Orthorhombic WRu2Cu from first principles

WRu2Cu was derived from WRu2Ir (Cmcm; itself a constructed crystal) by replacing Ir by Cu.

Structure relaxed by r2SCAN in our DFT code. Relaxed separately: the hybrid HSE06 (our DFT code).

Computing times, on virtual CPUs of a shared Intel Xeon server
Method | k-points | One run
r2SCAN (our DFT code) | 8×8×9 | 2.1 min on 1 CPU
TM (VASP) | 8×8×9 | not given
r2SCAN+SOC (our DFT code) | 8×8×9 | 3.9 min on 2 CPUs
HSE06 (our DFT code) | 7×7×7 | 1.8 min on 6 CPUs
One run is the wall time to compute the 8-atom cell from scratch, at fixed geometry with those k-points, plus any analysis of its bands, orbitals and charges, which differs between methods.

The resistivity is only the part that phonons cause in a perfect, ordered crystal, by the Boltzmann equation with harmonic phonons and no thermal expansion. In tests, half of 74 compounds measured 1.1 to 2 times r2SCAN's value, or 1.2 to 2.1 times PBEsol's, in part from their defects. A quarter measured more, carbides often several times as much, and a few about a third less than was computed. Spin-orbit coupling is left out, and can matter with W: in tests with Ta, W, Re, Ir and Pt, leaving it out put the resistivity 4 to 36% low. With a mean free path under about 3 nm a real metal's resistivity begins to saturate. That is left out, and may be why PBEsol puts titanium's and vanadium's about 25% high. Vanadium's is 60% high in r2SCAN, which makes its coupling too strong. The mean over directions is the inverse of the mean conductivity, and is near a polycrystal's value. HSE06 tends to make a metal's bands too wide and its moments too large, so a GGA is often nearer to measurement.

The crystal is orthorhombic (Cmcm). Its primitive cell in POSCAR format:
WRu2Cu
1.0
2.8938 -4.3838 0
2.8938 4.3838 0
0 0 4.2982
Ru W Cu
4 2 2
Direct
0.3616 0.1491 0.75
0.6384 0.8509 0.25
0.1491 0.3616 0.25
0.8509 0.6384 0.75
0.8533 0.1467 0.75
0.1467 0.8533 0.25
0.3508 0.6492 0.75
0.6492 0.3508 0.25

At 0 K, r2SCAN finds no imaginary vibration in a supercell of 96 atoms. In r2SCAN it is unstable against its elements.

Method | Formation energy (eV/atom) | Volume per atom (Å³) | Resistivity from phonons at 300 K (mean over directions), in μΩ cm
r2SCAN | 0.087 | 13.63 | 48.8
HSE06 | 0.067 | 13.67 | n/a

It has no band gap in r2SCAN, and the states at the Fermi level are mainly Ru d. It has none in HSE06 either.